Relaxed structures: Mg2InSbO6

In Mg2InSbO6, every Mg atom was replaced by Ca or Cd. Each began in the structure of Mg2InSbO6, and the atoms and the lattice relaxed within its symmetry.

Mg2InSbO6 (R3), relaxed in r2SCAN (VASP):
{"group": "R3", "cell": {"a": 5.245, "c": 14.094}, "sites": [["In", "3a", 0, 0, 0.789], ["Mg", "3a", 0, 0, 0.5056], ["Mg", "3a", 0, 0, 0.9999], ["O", "9b", 0.0122, 0.3607, 0.5665], ["O", "9b", 0.0497, 0.6788, 0.0606], ["Sb", "3a", 0, 0, 0.2992]]}

Mg2InSbO6 (R3), relaxed in PBEsol (VASP):
{"group": "R3", "cell": {"a": 5.262, "c": 14.096}, "sites": [["In", "3a", 0, 0, 0.7884], ["Mg", "3a", 0, 0, 0], ["Mg", "3a", 0, 0, 0.5057], ["O", "9b", 0.0141, 0.3188, 0.8996], ["O", "9b", 0.0499, 0.679, 0.0611], ["Sb", "3a", 0, 0, 0.2986]]}

Mg2InSbO6 (R3), relaxed in optPBE-vdW (VASP):
{"group": "R3", "cell": {"a": 5.316, "c": 14.262}, "sites": [["In", "3a", 0, 0, 0.2124], ["Mg", "3a", 0, 0, 0.0003], ["Mg", "3a", 0, 0, 0.4946], ["O", "9b", 0.0149, 0.7177, 0.6055], ["O", "9b", 0.0265, 0.3479, 0.7666], ["Sb", "3a", 0, 0, 0.7016]]}

Mg2InSbO6 (R3), relaxed in PBEsol+D3(BJ) (SIESTA):
{"group": "R3", "cell": {"a": 5.286, "c": 14.014}, "sites": [["In", "3a", 0, 0, 0.2152], ["Mg", "3a", 0, 0, 0.4943], ["Mg", "3a", 0, 0, 0.9998], ["O", "9b", 0.018, 0.72, 0.6039], ["O", "9b", 0.0295, 0.3542, 0.7668], ["Sb", "3a", 0, 0, 0.7035]]}

Ca2InSbO6 (R3), relaxed in PBEsol (VASP):
{"group": "R3", "cell": {"a": 5.627, "c": 14.034}, "sites": [["Ca", "3a", 0, 0, 0.021], ["Ca", "3a", 0, 0, 0.5227], ["In", "3a", 0, 0, 0.7927], ["O", "9b", 0.0319, 0.618, 0.0543], ["O", "9b", 0.0691, 0.3334, 0.8926], ["Sb", "3a", 0, 0, 0.2977]]}

Ca2InSbO6 (R3), relaxed in HSE06 (VASP):
{"group": "R3", "cell": {"a": 5.623, "c": 14.035}, "sites": [["Ca", "3a", 0, 0, 0.4761], ["Ca", "3a", 0, 0, 0.9774], ["In", "3a", 0, 0, 0.2063], ["O", "9b", 0.0035, 0.4081, 0.4411], ["O", "9b", 0.0843, 0.7209, 0.2801], ["Sb", "3a", 0, 0, 0.7018]]}

Ca2InSbO6 (R3), relaxed in PBEsol+D3(BJ) (SIESTA):
{"group": "R3", "cell": {"a": 5.64, "c": 13.959}, "sites": [["Ca", "3a", 0, 0, 0.4772], ["Ca", "3a", 0, 0, 0.9794], ["In", "3a", 0, 0, 0.2097], ["O", "9b", 0.0671, 0.3381, 0.7742], ["O", "9b", 0.0759, 0.7083, 0.2775], ["Sb", "3a", 0, 0, 0.7038]]}

Cd2InSbO6 (R3), relaxed in optPBE-vdW (VASP):
{"group": "R3", "cell": {"a": 5.641, "c": 14.31}, "sites": [["Cd", "3a", 0, 0, 0.0221], ["Cd", "3a", 0, 0, 0.5249], ["In", "3a", 0, 0, 0.7931], ["O", "9b", 0.0318, 0.6292, 0.0537], ["O", "9b", 0.0577, 0.3359, 0.892], ["Sb", "3a", 0, 0, 0.2979]]}

Cd2InSbO6 (R3), relaxed in PBEsol+D3(BJ) (SIESTA):
{"group": "R3", "cell": {"a": 5.584, "c": 13.992}, "sites": [["Cd", "3a", 0, 0, 0.476], ["Cd", "3a", 0, 0, 0.9797], ["In", "3a", 0, 0, 0.2101], ["O", "9b", 0.0556, 0.3385, 0.7744], ["O", "9b", 0.0657, 0.6964, 0.2773], ["Sb", "3a", 0, 0, 0.704]]}

Cd2InSbO6 (R3), held on the lattice of Mg2InSbO6, relaxed in r2SCAN (VASP):
{"group": "R3", "cell": {"a": 5.245, "c": 14.094}, "sites": [["Cd", "3a", 0, 0, 0.4768], ["Cd", "3a", 0, 0, 0.9766], ["In", "3a", 0, 0, 0.204], ["O", "9b", 0.0611, 0.3342, 0.7747], ["O", "9b", 0.0725, 0.7131, 0.2807], ["Sb", "3a", 0, 0, 0.7015]]}

Cd2InSbO6 (R3), held on the lattice of Mg2InSbO6, relaxed in PBEsol (VASP):
{"group": "R3", "cell": {"a": 5.262, "c": 14.096}, "sites": [["Cd", "3a", 0, 0, 0.4774], ["Cd", "3a", 0, 0, 0.9782], ["In", "3a", 0, 0, 0.2049], ["O", "9b", 0.0598, 0.3367, 0.7746], ["O", "9b", 0.0699, 0.7087, 0.2797], ["Sb", "3a", 0, 0, 0.7019]]}

Cd2InSbO6 (R3), held on the lattice of Mg2InSbO6, relaxed in HSE06 (VASP):
{"group": "R3", "cell": {"a": 5.242, "c": 14.097}, "sites": [["Cd", "3a", 0, 0, 0.4772], ["Cd", "3a", 0, 0, 0.9774], ["In", "3a", 0, 0, 0.204], ["O", "9b", 0.0603, 0.3339, 0.7746], ["O", "9b", 0.0718, 0.7123, 0.2805], ["Sb", "3a", 0, 0, 0.7013]]}

Cd2InSbO6 (R3), held on the lattice of Mg2InSbO6, relaxed in PBEsol+D3(BJ) (SIESTA):
{"group": "R3", "cell": {"a": 5.286, "c": 14.015}, "sites": [["Cd", "3a", 0, 0, 0.0214], ["Cd", "3a", 0, 0, 0.523], ["In", "3a", 0, 0, 0.7916], ["O", "9b", 0.0096, 0.3945, 0.5589], ["O", "9b", 0.0336, 0.632, 0.0554], ["Sb", "3a", 0, 0, 0.296]]}
